Relaxed point defects in Cs2PbO2 (P-1)

Each is one defect in a periodic cell, named by the atoms that it adds and removes. Nearby atoms may have rearranged, and its site needn't be the most stable one. Unless it was free, the lattice is the bulk crystal's, which may come from another functional.

One O vacancy (Cs24O23Pb12, charge +2), loosely relaxed in r2SCAN+rVV10:
59
Lattice="-0.2666 -6.2566 10.1535 -0.2585 7.7542 10.0654 -11.6926 6.9849 -0.0667" pbc="T T T"
Cs -10.695 7.496 1.737
O -8.446 6.63 3.629
O -1.345 0.091 3.785
Pb -2.883 -1.075 4.597
Pb -6.771 5.999 4.781
Cs -10.689 5.556 5.049
Pb -1.32 1.774 5.347
Cs -5.108 2.36 5.26
O -2.941 0.307 6.176
O -6.756 7.689 6.221
O -7.324 1.062 6.368
O -11.389 8.049 6.361
Cs -3.187 -3.246 8.182
Cs -10.91 10.671 8.195
Cs -7.154 3.718 8.263
Cs -9.016 7.222 8.259
Cs -5.141 0.21 8.413
Cs -5.218 7.136 8.59
Cs -9.102 0.142 8.691
Cs -1.339 0.126 8.772
Pb -11.016 3.721 8.808
Pb -3.137 3.757 8.798
Pb -7.025 10.712 8.792
O -4.764 2.812 9.785
O -8.578 9.694 9.823
O -0.909 -4.26 9.891
O -9.321 2.945 10.01
O -1.474 2.975 10.031
O -5.309 9.915 9.97
O -10.809 5.543 10.135
O -2.966 5.568 10.134
O -6.825 -1.507 10.245
O -11.369 12.735 10.28
O -3.565 -1.293 10.421
O -7.526 5.739 10.382
Cs -2.951 8.449 11.206
Pb -5.127 -2.298 11.437
Pb -9.128 4.755 11.37
Pb -1.266 4.792 11.357
Cs -7.031 1.304 11.541
Cs -10.915 8.363 11.467
Cs -5.212 4.699 11.805
Cs -7.133 8.268 11.793
Cs -3.223 1.268 11.912
Cs -9.043 11.797 11.919
Cs -1.267 -2.177 12.064
O -0.921 0.441 13.771
O -5.448 0.942 13.93
O -9.317 7.825 13.863
Pb -10.982 6.669 14.828
Cs -9.204 2.865 15.103
Cs -1.352 2.891 15.097
Cs -3.273 -0.584 15.209
Cs -7.299 6.31 15.245
Pb -9.278 9.509 15.319
Pb -5.386 2.609 15.404
O -10.866 8.319 16.317
O -3.74 1.907 16.558
Cs -1.422 0.94 18.325

One O vacancy (Cs24O23Pb12), relaxed in r2SCAN+rVV10:
59
Lattice="-0.2666 -6.2566 10.1535 -0.2585 7.7542 10.0654 -11.6926 6.9849 -0.0667" pbc="T T T"
Cs -10.704 7.491 1.769
O -8.429 6.643 3.555
O -1.284 0.17 3.82
Pb -6.794 5.949 4.719
Pb -3.032 -0.916 4.788
Cs -10.884 5.599 5.062
Cs -5.043 2.271 5.155
Pb -1.229 1.856 5.275
O -6.771 7.589 6.228
O -2.901 0.785 6.289
O -7.382 1.075 6.446
O -11.297 8.134 6.396
Cs -10.942 10.688 8.131
Cs -7.086 3.709 8.217
Cs -9.018 7.204 8.234
Cs -5.096 0.196 8.321
Cs -1.34 0.098 8.606
Cs -9.126 0.125 8.708
Cs -5.218 7.133 8.658
Pb -10.962 3.696 8.802
Pb -3.152 3.745 8.774
Pb -7.059 10.716 8.78
O -4.745 2.772 9.787
O -8.636 9.715 9.787
O -0.835 -4.285 9.897
O -9.248 2.928 10.006
O -1.47 2.954 9.984
O -5.375 9.913 9.989
O -10.752 5.515 10.132
O -2.968 5.546 10.147
O -6.873 -1.496 10.219
O -11.381 12.73 10.289
O -3.61 -1.3 10.422
O -7.475 5.723 10.375
Pb -5.181 -2.295 11.434
Pb -9.073 4.732 11.361
Pb -1.27 4.75 11.353
Cs -10.931 8.324 11.408
Cs -2.975 8.356 11.393
Cs -6.989 1.312 11.489
Cs -7.143 8.258 11.827
Cs -3.194 1.241 11.875
Cs -5.156 4.718 11.916
Cs -9.083 11.778 11.934
Cs -1.268 -2.195 12.002
O -0.905 0.406 13.726
O -5.442 0.919 13.915
O -9.322 7.887 13.857
Pb -10.957 6.672 14.804
Cs -9.2 2.857 15.084
Cs -1.407 2.913 15.125
Cs -3.265 -0.616 15.184
Cs -7.225 6.347 15.23
Pb -5.411 2.551 15.435
Pb -9.305 9.53 15.367
O -10.9 8.302 16.326
O -3.773 1.819 16.584
Cs -3.423 4.404 18.316
Cs -1.451 0.952 18.377

One O vacancy (Cs48O47Pb24, charge +1, atomic moments summing to 0.4 μB), relaxed in r2SCAN+rVV10:
119
Lattice="-11.434 -0.7693 -10.1321 -11.9592 0.7283 10.0867 -7.7897 13.9972 -0.1032" pbc="T T T"
Cs -14.374 6.746 -8.392
Cs -10.481 -0.262 -8.348
Cs -12.442 3.259 -8.272
Cs -16.328 10.261 -8.327
O -15.977 12.875 -6.607
O -12.073 5.888 -6.546
O -16.621 6.404 -6.375
O -20.499 13.376 -6.421
Pb -22.12 12.161 -5.472
Pb -14.315 12.21 -5.457
Pb -10.433 5.138 -5.427
Pb -18.239 5.182 -5.422
Cs -20.351 8.361 -5.187
Cs -12.542 8.364 -5.177
Cs -8.689 1.344 -5.136
Cs -16.449 1.356 -5.141
Cs -14.463 4.841 -5.107
Cs -18.337 11.827 -5.138
Pb -16.577 8.038 -4.863
Pb -12.672 1.013 -4.801
O -18.204 6.821 -3.911
O -10.335 6.772 -3.913
O -14.286 -0.212 -3.846
O -6.512 -0.141 -3.847
O -22.771 7.326 -3.757
O -18.827 0.319 -3.682
O -11.027 0.301 -3.651
O -14.923 7.329 -3.722
Cs -18.503 2.931 -1.971
Cs -22.348 9.917 -1.984
Cs -14.581 9.962 -2.03
Cs -10.676 2.934 -1.937
Cs -20.448 6.436 -1.895
Cs -12.601 6.427 -1.949
Cs -24.322 13.457 -1.937
Cs -16.526 13.454 -1.911
Cs -28.345 13.351 -1.559
Cs -24.46 6.329 -1.504
Cs -16.649 6.352 -1.511
Cs -8.838 6.384 -1.461
Cs -20.526 13.356 -1.529
Cs -12.744 13.385 -1.528
Pb -26.277 9.946 -1.411
Pb -18.456 9.943 -1.357
Pb -10.699 9.973 -1.373
Pb -22.387 2.97 -1.348
Pb -14.579 2.997 -1.348
Pb -6.803 2.991 -1.316
O -27.863 8.957 -0.415
O -12.281 8.967 -0.369
O -23.965 1.98 -0.346
O -16.174 2.023 -0.341
O -8.379 1.999 -0.308
O -20.021 8.93 -0.338
O -20.685 2.182 -0.151
O -16.754 9.136 -0.165
O -24.58 9.15 -0.22
O -8.997 9.18 -0.184
O -12.898 2.204 -0.138
O -5.101 2.195 -0.134
O -26.077 11.74 -0.057
O -22.19 4.774 0.018
O -14.4 4.802 0.025
O -6.596 4.789 0.05
O -18.256 11.734 0.009
O -10.489 11.775 -0.026
O -22.796 11.934 0.144
O -18.906 4.985 0.234
O -11.125 5.006 0.212
O -3.315 4.983 0.242
O -14.987 11.924 0.18
O -7.21 11.967 0.176
Cs -14.382 7.642 1.139
Pb -24.381 10.95 1.146
Pb -20.498 3.974 1.218
Pb -12.694 4.004 1.22
Pb -4.896 3.985 1.24
Pb -16.556 10.943 1.2
Pb -8.796 10.987 1.181
Cs -18.451 0.542 1.342
Cs -22.344 7.568 1.3
Cs -6.723 7.606 1.34
Cs -10.63 0.586 1.37
Cs -2.827 0.604 1.382
Cs -14.636 0.476 1.747
Cs -16.612 3.921 1.727
Cs -18.56 7.501 1.661
Cs -10.694 7.51 1.732
Cs -6.84 0.5 1.765
Cs -8.802 4.025 1.841
Cs -20.49 11.022 1.786
Cs -12.669 11.053 1.8
O -20.139 13.627 3.5
O -12.33 13.645 3.511
O -8.456 6.661 3.566
O -20.73 7.053 3.707
O -13.017 7.16 3.714
O -16.87 14.141 3.689
O -24.682 14.189 3.661
Pb -14.619 5.995 4.628
Pb -18.488 12.927 4.645
Cs -12.829 2.114 4.97
Cs -10.804 5.597 5.02
Cs -22.514 12.608 4.962
Cs -14.688 12.633 4.97
Cs -18.69 5.525 5.066
Cs -16.765 9.264 5.086
Pb -20.707 8.718 5.195
Pb -12.962 8.816 5.249
Pb -16.85 1.809 5.293
Pb -9.045 1.786 5.301
O -14.608 7.544 6.163
O -10.663 0.563 6.257
O -19.021 8.013 6.31
O -15.204 1.091 6.434
Cs -18.762 10.694 8.146
Cs -14.844 3.681 8.161
Cs -20.696 14.215 8.174
Cs -16.807 7.18 8.273

Tl in place of one Pb atom (Cs24O24Pb11Tl, charge -1), relaxed in r2SCAN+rVV10:
60
Lattice="-0.2666 -6.2566 10.1535 -0.2585 7.7542 10.0654 -11.6926 6.9849 -0.0667" pbc="T T T"
Cs -10.723 7.546 1.715
O -8.448 6.623 3.594
O -1.309 0.155 3.82
Pb -6.782 5.932 4.722
Pb -2.926 -1.063 4.775
Cs -5.071 2.136 5.005
Cs -10.83 5.618 5.046
Cs -3.009 5.606 5.039
Cs -8.922 9.119 4.969
Pb -1.282 1.804 5.317
O -6.74 7.576 6.222
O -2.899 0.584 6.276
O -7.391 1.04 6.443
O -11.32 8.103 6.389
Cs -10.945 10.68 8.136
Cs -3.135 -3.292 8.248
Cs -5.132 0.233 8.308
Cs -7.104 3.727 8.257
Cs -8.992 7.165 8.304
Cs -9.12 0.102 8.694
Cs -1.339 0.138 8.707
Cs -5.203 7.144 8.666
Pb -10.956 3.731 8.818
Pb -3.157 3.746 8.803
Pb -7.046 10.756 8.751
O -8.638 9.778 9.745
O -4.724 2.745 9.809
O -0.897 -4.256 9.874
O -9.295 2.82 9.917
O -1.458 2.95 9.999
O -5.354 9.965 9.954
O -10.845 5.554 10.087
O -6.861 -1.466 10.217
O -2.943 5.542 10.163
O -7.348 5.797 10.289
O -11.365 12.708 10.297
O -3.587 -1.268 10.394
Pb -5.159 -2.252 11.41
Pb -1.256 4.741 11.366
Tl -9.01 4.768 11.441
Cs -10.879 8.265 11.419
Cs -7.047 1.401 11.491
Cs -3.101 8.355 11.452
Cs -7.119 8.234 11.833
Cs -3.217 1.26 11.897
Cs -5.208 4.796 11.944
Cs -9.067 11.767 11.92
Cs -1.208 -2.223 11.998
O -4.831 7.41 13.704
O -0.927 0.418 13.755
O -5.443 0.902 13.907
O -9.367 7.949 13.873
Pb -10.959 6.692 14.816
Cs -1.371 2.905 15.117
Cs -7.211 6.329 15.106
Pb -5.399 2.545 15.415
Pb -9.307 9.552 15.412
O -10.931 8.322 16.337
O -3.729 1.843 16.531
Cs -1.456 0.999 18.427

Tl in place of one Pb atom (Cs24O24Pb11Tl, charge +1), loosely relaxed in r2SCAN+rVV10:
60
Lattice="-0.2666 -6.2566 10.1535 -0.2585 7.7542 10.0654 -11.6926 6.9849 -0.0667" pbc="T T T"
Cs -10.757 7.52 1.722
O -8.484 6.65 3.528
O -1.323 0.095 3.831
Pb -6.836 5.96 4.621
Pb -2.964 -1.089 4.753
Cs -5.051 2.144 4.994
Cs -10.838 5.596 5.04
Pb -1.293 1.766 5.308
O -6.844 7.518 6.213
O -2.889 0.526 6.269
O -7.39 1.085 6.426
O -11.317 8.095 6.376
Cs -10.962 10.705 8.123
Cs -7.069 3.715 8.162
Cs -3.107 -3.206 8.29
Cs -5.111 0.249 8.288
Cs -9.061 7.223 8.277
Cs -9.124 0.129 8.667
Cs -1.326 0.169 8.713
Pb -7 10.727 8.722
Pb -10.948 3.747 8.795
Pb -3.17 3.77 8.791
Cs -5.26 7.12 8.774
O -8.613 9.761 9.689
O -4.758 2.79 9.792
O -0.833 -4.224 9.869
O -9.248 2.952 9.986
O -1.479 2.971 9.99
O -5.334 9.962 9.966
O -6.857 -1.473 10.141
O -10.747 5.551 10.158
O -2.984 5.568 10.157
O -7.465 5.734 10.347
O -11.388 12.741 10.274
O -3.592 -1.231 10.433
Pb -1.28 4.774 11.349
Pb -5.182 -2.232 11.399
Cs -7.017 1.385 11.399
Pb -9.053 4.751 11.355
Cs -10.908 8.364 11.459
Cs -3.082 8.387 11.456
Cs -9.086 11.788 11.848
Cs -3.205 1.302 11.877
Cs -7.128 8.281 11.864
Cs -1.248 -2.196 12.012
Cs -5.17 4.766 11.98
O -4.848 7.415 13.679
O -0.93 0.413 13.76
O -5.518 1.045 13.918
O -9.346 7.913 13.869
Pb -10.96 6.704 14.829
Cs -9.26 2.894 15.084
Cs -1.315 2.941 15.071
Cs -7.187 6.365 15.147
Cs -3.211 -0.638 15.185
Pb -9.298 9.562 15.361
Tl -5.363 2.324 15.658
O -10.916 8.357 16.318
O -3.61 1.993 16.68
Cs -1.433 0.995 18.447

Tl in place of one Pb atom (Cs24O24Pb11Tl, atomic moments summing to 0.7 μB), loosely relaxed in r2SCAN+rVV10:
60
Lattice="-0.2666 -6.2566 10.1535 -0.2585 7.7542 10.0654 -11.6926 6.9849 -0.0667" pbc="T T T"
Cs -10.75 7.49 1.731
O -8.461 6.644 3.578
O -1.288 0.155 3.822
Pb -6.811 5.944 4.726
Pb -2.909 -1.048 4.787
Cs -5.032 2.137 5.005
Cs -3.029 5.619 5.04
Cs -10.824 5.596 5.052
Pb -1.244 1.806 5.317
O -6.782 7.595 6.226
O -2.868 0.604 6.281
O -11.281 8.093 6.393
O -7.403 1.079 6.46
Cs -10.953 10.703 8.123
Cs -3.161 -3.3 8.246
Cs -7.054 3.672 8.187
Cs -9.01 7.246 8.238
Cs -5.115 0.22 8.304
Cs -9.123 0.094 8.701
Cs -1.338 0.157 8.707
Cs -5.212 7.143 8.66
Pb -7.048 10.757 8.75
Pb -10.976 3.71 8.802
Pb -3.155 3.753 8.8
O -8.639 9.771 9.741
O -4.737 2.759 9.796
O -0.878 -4.253 9.866
O -9.297 2.88 9.966
O -1.459 2.951 9.994
O -5.36 9.961 9.954
O -10.823 5.53 10.095
O -6.862 -1.462 10.212
O -2.944 5.544 10.17
O -7.311 5.814 10.328
O -11.362 12.713 10.292
O -3.586 -1.27 10.396
Tl -9 4.799 11.251
Pb -5.164 -2.255 11.407
Pb -1.25 4.743 11.362
Cs -10.89 8.33 11.417
Cs -7.013 1.353 11.485
Cs -3.102 8.355 11.455
Cs -3.216 1.261 11.894
Cs -7.098 8.307 11.87
Cs -9.061 11.777 11.92
Cs -1.275 -2.211 12.009
Cs -5.12 4.773 11.992
O -0.926 0.41 13.734
O -4.817 7.411 13.708
O -5.464 0.907 13.918
O -9.354 7.939 13.861
Pb -10.957 6.685 14.79
Cs -9.196 2.883 15.053
Cs -1.396 2.884 15.118
Cs -7.191 6.364 15.136
Pb -5.42 2.547 15.428
Pb -9.324 9.546 15.402
O -10.932 8.288 16.332
O -3.764 1.841 16.564
Cs -1.476 0.977 18.425

Cu in place of one Pb atom (Cs24CuO24Pb11, charge -1), loosely relaxed in r2SCAN+rVV10:
60
Lattice="-0.2666 -6.2566 10.1535 -0.2585 7.7542 10.0654 -11.6926 6.9849 -0.0667" pbc="T T T"
Cs -10.764 7.488 1.801
O -8.437 6.555 3.402
O -1.269 0.223 3.818
Pb -6.617 6.094 4.468
Pb -2.843 -1.02 4.774
Cs -5.007 2.16 4.975
Cs -2.829 5.562 5.149
Cs -10.529 5.668 5.168
Pb -1.2 1.83 5.36
O -2.865 0.623 6.281
O -7.359 1.034 6.42
O -7.424 6.519 6.403
O -11.301 8.098 6.487
Cs -7.149 3.855 8.128
Cs -10.942 10.677 8.127
Cs -5.136 0.29 8.295
Cs -5.315 7.237 8.321
Cs -9.166 7.219 8.439
Cs -9.141 0.147 8.7
Cs -1.393 0.146 8.749
Pb -7.084 10.782 8.714
Pb -11.04 3.749 8.838
Pb -3.171 3.769 8.827
O -4.743 2.779 9.823
O -8.627 9.799 9.763
O -5.364 9.964 9.843
O -0.933 -4.237 9.887
O -9.337 2.94 9.999
O -1.492 2.946 10.048
O -6.858 -1.455 10.162
O -2.966 5.558 10.174
O -10.856 5.505 10.252
O -11.368 12.711 10.268
O -3.607 -1.209 10.399
O -7.546 5.669 10.502
Pb -5.167 -2.283 11.347
Cs -7.055 1.452 11.398
Pb -9.156 4.684 11.447
Pb -1.257 4.774 11.368
Cs -3.153 8.301 11.377
Cs -10.928 8.36 11.483
Cs -7.082 8.232 11.785
Cs -9.046 11.79 11.925
Cs -3.295 1.308 11.971
Cs -1.357 -2.27 12.051
Cs -5.178 4.721 12.068
O -4.788 7.416 13.711
O -0.895 0.362 13.755
O -9.305 7.844 13.85
O -6.07 1.949 14.044
Pb -10.92 6.646 14.826
Cs -1.313 2.965 15.08
Cs -7.11 6.305 15.114
Cs -8.737 2.727 15.232
Cu -4.801 2.094 15.3
Pb -9.255 9.504 15.342
O -10.878 8.314 16.305
O -3.53 1.925 16.543
Cs -3.473 4.449 18.175
Cs -1.447 1.016 18.43

Cu in place of one Pb atom (Cs24CuO24Pb11, charge +1), loosely relaxed in r2SCAN+rVV10:
60
Lattice="-0.2666 -6.2566 10.1535 -0.2585 7.7542 10.0654 -11.6926 6.9849 -0.0667" pbc="T T T"
Cs -10.758 7.536 1.718
O -8.523 6.603 3.544
O -1.301 0.166 3.817
Pb -6.883 5.818 4.583
Pb -2.92 -1.022 4.799
Cs -5.039 2.128 5
Cs -2.895 5.483 4.973
Cs -10.876 5.59 5.029
Pb -1.213 1.826 5.295
O -6.63 7.481 6.105
O -2.848 0.644 6.274
O -7.42 1.101 6.437
O -11.245 8.11 6.36
Cs -7.039 3.718 8.144
Cs -10.967 10.708 8.126
Cs -8.992 7.243 8.207
Cs -3.196 -3.259 8.252
Cs -5.106 0.261 8.3
Cs -9.13 0.15 8.68
Cs -1.319 0.176 8.689
Pb -10.918 3.757 8.745
Pb -3.197 3.784 8.818
Cs -5.25 7.188 8.779
Pb -7.048 10.775 8.775
O -8.636 9.762 9.733
O -0.824 -4.184 9.813
O -4.77 2.788 9.833
O -9.227 2.977 9.974
O -1.506 2.978 10.009
O -5.37 10.011 10.026
O -10.7 5.584 10.085
O -6.883 -1.426 10.21
O -3.006 5.587 10.181
O -7.42 5.774 10.298
O -11.415 12.748 10.277
O -3.595 -1.218 10.424
Pb -9.018 4.798 11.3
Pb -5.188 -2.183 11.423
Cs -7.026 1.412 11.443
Pb -1.298 4.784 11.365
Cs -10.915 8.363 11.445
Cs -3.097 8.411 11.496
Cs -1.22 -2.18 11.937
Cs -3.233 1.318 11.913
Cs -7.139 8.303 11.887
Cs -9.135 11.777 11.861
Cs -5.165 4.787 12.037
O -4.833 7.415 13.711
O -0.954 0.405 13.772
O -9.362 7.909 13.873
O -5.621 1.063 14.001
Pb -10.968 6.701 14.836
Cs -9.051 2.878 15.056
Cs -1.443 2.908 15.121
Cs -7.192 6.374 15.181
Pb -9.331 9.572 15.361
Cu -5.238 1.669 15.659
O -10.947 8.356 16.323
O -3.806 2.026 16.575
Cs -1.466 1.009 18.45

Cu in place of one Pb atom (Cs24CuO24Pb11, atomic moments summing to 0.9 μB), loosely relaxed in r2SCAN+rVV10:
60
Lattice="-0.2666 -6.2566 10.1535 -0.2585 7.7542 10.0654 -11.6926 6.9849 -0.0667" pbc="T T T"
Cs -10.761 7.543 1.725
O -8.533 6.634 3.523
O -1.302 0.181 3.809
Pb -6.843 5.902 4.599
Pb -2.916 -1.016 4.784
Cs -5.044 2.151 5.005
Cs -10.842 5.614 5.025
Pb -1.217 1.826 5.31
O -6.697 7.454 6.177
O -2.86 0.636 6.275
O -7.418 1.093 6.444
O -11.26 8.108 6.383
Cs -10.951 10.71 8.122
Cs -7.057 3.746 8.156
Cs -9.001 7.245 8.228
Cs -5.112 0.266 8.316
Cs -9.137 0.157 8.698
Cs -1.337 0.171 8.704
Cs -5.245 7.203 8.714
Pb -10.956 3.767 8.751
Pb -3.176 3.793 8.806
Pb -7.056 10.791 8.762
O -8.636 9.777 9.742
O -0.852 -4.189 9.824
O -4.758 2.803 9.808
O -9.262 2.973 9.96
O -1.486 2.981 9.999
O -5.37 9.994 9.973
O -10.742 5.572 10.117
O -6.87 -1.431 10.226
O -2.983 5.577 10.188
O -7.457 5.752 10.333
O -11.386 12.741 10.285
O -3.595 -1.218 10.401
Pb -9.055 4.77 11.321
Pb -5.162 -2.219 11.415
Pb -1.27 4.776 11.365
Cs -10.915 8.367 11.435
Cs -7.02 1.391 11.476
Cs -3.1 8.397 11.457
Cs -3.252 1.317 11.929
Cs -7.128 8.294 11.859
Cs -9.093 11.791 11.9
Cs -1.262 -2.188 11.959
Cs -5.17 4.78 12.012
O -0.938 0.407 13.745
O -4.832 7.429 13.701
O -5.58 1.043 13.949
O -9.357 7.906 13.867
Pb -10.972 6.689 14.822
Cs -3.209 -0.716 15.138
Cs -8.979 2.847 15.086
Cs -1.462 2.917 15.114
Cs -7.19 6.379 15.166
Pb -9.335 9.555 15.372
Cu -5.228 1.699 15.688
O -10.944 8.331 16.327
O -3.72 1.976 16.596
Cs -3.472 4.467 18.255
Cs -1.472 1.008 18.431

Ag in place of one Pb atom (AgCs24O24Pb11, charge -1), loosely relaxed in r2SCAN+rVV10:
60
Lattice="-0.2666 -6.2566 10.1535 -0.2585 7.7542 10.0654 -11.6926 6.9849 -0.0667" pbc="T T T"
Cs -10.773 7.48 1.786
O -8.491 6.561 3.384
O -1.273 0.218 3.824
Pb -6.623 6.21 4.393
Pb -2.852 -1.021 4.777
Cs -5.01 2.17 4.966
Cs -2.805 5.597 5.209
Cs -10.553 5.672 5.155
Pb -1.211 1.824 5.365
O -2.876 0.622 6.283
O -7.343 1.024 6.424
O -7.368 6.593 6.357
O -11.314 8.096 6.493
Cs -7.146 3.861 8.108
Cs -10.956 10.669 8.149
Cs -5.127 0.263 8.282
Cs -9.144 7.216 8.404
Cs -5.288 7.218 8.351
Cs -9.127 0.107 8.684
Pb -7.08 10.747 8.705
Cs -1.396 0.136 8.753
Pb -3.176 3.748 8.843
Pb -11.048 3.75 8.83
O -4.76 2.758 9.822
O -8.635 9.78 9.754
O -5.363 9.936 9.841
O -0.93 -4.223 9.904
O -9.336 2.942 9.97
O -6.858 -1.48 10.137
O -1.508 2.915 10.072
O -10.852 5.514 10.23
O -2.964 5.539 10.182
O -11.362 12.653 10.331
O -3.611 -1.222 10.417
O -7.542 5.662 10.473
Pb -5.179 -2.302 11.341
Cs -7.085 1.459 11.322
Pb -9.155 4.685 11.424
Pb -1.282 4.743 11.403
Cs -3.152 8.289 11.385
Cs -10.921 8.353 11.481
Cs -7.08 8.215 11.78
Cs -9.031 11.774 11.928
Cs -3.313 1.287 11.976
Cs -1.358 -2.27 12.057
Cs -5.203 4.697 12.08
O -4.794 7.421 13.715
O -0.89 0.359 13.766
O -9.29 7.834 13.847
O -6.245 2.129 13.919
Pb -10.907 6.632 14.816
Cs -1.255 2.963 15.111
Cs -7.096 6.283 15.11
Cs -8.835 2.771 15.209
Ag -4.807 2.244 15.324
Pb -9.237 9.49 15.342
O -10.848 8.288 16.307
O -3.375 1.918 16.691
Cs -3.452 4.463 18.205
Cs -1.379 0.999 18.492

Ag in place of one Pb atom (AgCs24O24Pb11, charge +1), loosely relaxed in r2SCAN+rVV10:
60
Lattice="-0.2666 -6.2566 10.1535 -0.2585 7.7542 10.0654 -11.6926 6.9849 -0.0667" pbc="T T T"
Cs -10.78 7.481 1.741
O -8.475 6.651 3.568
O -1.284 0.194 3.849
Pb -6.816 5.964 4.699
Pb -2.876 -1.047 4.811
Cs -4.999 2.139 5.014
Cs -10.813 5.58 5.04
Cs -3.045 5.622 5.032
Pb -1.218 1.81 5.369
O -6.805 7.602 6.21
O -2.829 0.593 6.316
O -11.228 8.092 6.401
O -7.406 1.14 6.502
Cs -6.991 3.64 8.109
Cs -10.952 10.71 8.149
Cs -8.991 7.329 8.163
Cs -5.098 0.194 8.331
Cs -9.142 0.085 8.741
Cs -1.334 0.119 8.734
Pb -11.112 3.615 8.737
Cs -5.198 7.148 8.665
Pb -3.157 3.731 8.809
Pb -7.053 10.759 8.776
O -4.762 2.755 9.792
O -8.634 9.747 9.76
O -0.963 -4.333 9.859
O -1.461 2.923 10.001
O -9.414 2.952 10.022
O -5.366 9.968 9.979
O -10.856 5.38 10.12
O -6.864 -1.454 10.227
O -2.946 5.513 10.18
O -11.364 12.709 10.293
O -3.564 -1.28 10.413
Ag -8.904 4.894 10.559
O -7.205 5.851 10.598
Pb -5.159 -2.242 11.421
Pb -1.242 4.719 11.363
Cs -10.844 8.251 11.441
Cs -7.034 1.432 11.479
Cs -3.125 8.334 11.458
Cs -3.21 1.256 11.902
Cs -7.078 8.335 11.932
Cs -9.067 11.766 11.931
Cs -1.258 -2.259 12.05
Cs -5.079 4.752 12.056
O -0.922 0.387 13.767
O -4.807 7.399 13.774
O -5.49 0.95 13.908
O -9.353 7.921 13.919
Pb -10.966 6.683 14.841
Cs -9.203 2.921 14.952
Cs -1.412 2.884 15.115
Cs -7.173 6.383 15.198
Pb -5.44 2.563 15.437
Pb -9.339 9.547 15.424
O -10.93 8.289 16.372
O -3.78 1.852 16.544
Cs -3.482 4.443 18.302
Cs -1.525 0.91 18.405

Ag in place of one Pb atom (AgCs24O24Pb11, charge -3), loosely relaxed in r2SCAN+rVV10:
60
Lattice="-0.2666 -6.2566 10.1535 -0.2585 7.7542 10.0654 -11.6926 6.9849 -0.0667" pbc="T T T"
Cs -10.767 7.468 1.801
O -8.53 6.439 3.39
O -1.279 0.478 3.756
Pb -6.9 5.514 4.541
Pb -2.796 -0.996 4.612
Cs -4.966 2.11 5.012
Cs -8.409 8.775 5.092
Cs -10.674 5.656 5.177
Cs -3.112 5.759 5.162
Pb -1.265 1.874 5.466
O -2.863 0.486 6.298
O -7.531 6.373 6.426
O -7.369 1.098 6.486
O -11.323 8.095 6.523
Cs -5.337 7.418 8.021
Cs -10.91 10.722 8.066
Cs -7.125 3.868 8.234
Cs -5.16 0.291 8.34
Cs -9.199 7.182 8.473
Cs -1.44 0.128 8.811
Cs -9.072 0.216 8.805
Pb -3.139 3.775 8.791
Pb -11.085 3.776 8.893
O -8.613 9.781 9.662
O -4.7 2.788 9.811
O -5.379 10.032 9.79
O -0.951 -4.223 9.949
O -1.44 2.939 9.989
O -9.369 2.968 10.036
O -2.868 5.558 10.131
O -6.869 -1.406 10.247
O -10.914 5.511 10.329
O -11.297 12.653 10.315
O -3.606 -1.18 10.444
O -7.659 5.723 10.577
Cs -3.162 8.35 11.229
Pb -5.167 -2.266 11.38
Pb -1.227 4.73 11.358
Pb -9.212 4.672 11.522
Cs -10.943 8.363 11.461
Cs -6.958 1.441 11.707
Cs -7.076 8.291 11.743
Cs -5.156 4.952 11.873
Cs -9.081 11.676 11.902
Cs -3.29 1.336 12.062
Cs -1.414 -2.273 12.168
O -4.76 7.493 13.61
O -0.889 0.428 13.723
O -9.335 7.977 13.838
O -5.594 0.605 14.02
Pb -10.924 6.675 14.78
Ag -5.022 2.772 15.118
Cs -1.406 2.967 15.141
Cs -7.122 6.349 15.06
Pb -9.302 9.544 15.435
O -10.853 8.222 16.369
O -3.384 1.854 16.699
Cs -3.481 4.473 18.07
Cs -1.351 0.983 18.434
Pb -7.356 4.628 18.835

Ag in place of one Pb atom (AgCs24O24Pb11, charge -2, atomic moments summing to 0.4 μB), loosely relaxed in r2SCAN+rVV10:
60
Lattice="-0.2666 -6.2566 10.1535 -0.2585 7.7542 10.0654 -11.6926 6.9849 -0.0667" pbc="T T T"
Cs -10.768 7.481 1.794
O -8.519 6.493 3.431
O -1.287 0.381 3.777
Pb -6.864 5.599 4.549
Pb -2.828 -0.993 4.666
Cs -4.985 2.121 5.007
Cs -8.446 8.824 5.115
Cs -10.686 5.662 5.161
Pb -1.25 1.866 5.427
O -2.857 0.534 6.301
O -7.402 6.484 6.442
O -7.369 1.061 6.459
O -11.303 8.109 6.486
Cs -10.919 10.713 8.089
Cs -7.136 3.863 8.209
Cs -5.295 7.328 8.212
Cs -5.157 0.303 8.331
Cs -9.176 7.187 8.466
Cs -1.42 0.15 8.795
Cs -9.105 0.196 8.775
Pb -3.161 3.779 8.788
Pb -11.07 3.775 8.889
O -8.622 9.792 9.698
O -4.726 2.803 9.81
O -5.37 10.006 9.822
O -0.95 -4.22 9.93
O -9.357 2.96 10.029
O -1.461 2.962 9.986
O -2.92 5.572 10.124
O -6.87 -1.419 10.218
O -10.886 5.515 10.322
O -11.333 12.688 10.291
O -3.608 -1.189 10.421
O -7.609 5.71 10.561
Pb -1.252 4.757 11.344
Cs -3.154 8.355 11.283
Pb -5.167 -2.262 11.373
Pb -9.181 4.673 11.501
Cs -10.949 8.362 11.481
Cs -6.992 1.412 11.614
Cs -7.085 8.282 11.769
Cs -5.16 4.875 11.925
Cs -9.084 11.725 11.899
Cs -3.289 1.323 12.002
Cs -1.397 -2.257 12.129
O -4.785 7.466 13.643
O -0.909 0.41 13.747
O -9.33 7.927 13.846
O -5.573 0.705 13.938
Pb -10.939 6.671 14.802
Cs -1.357 2.961 15.12
Cs -7.128 6.327 15.082
Ag -4.987 2.506 15.175
Cs -3.361 -0.514 15.284
Pb -9.287 9.528 15.404
O -10.87 8.262 16.355
O -3.457 1.946 16.668
Cs -3.485 4.497 18.101
Cs -1.405 1.005 18.418
Pb -7.345 4.589 18.86
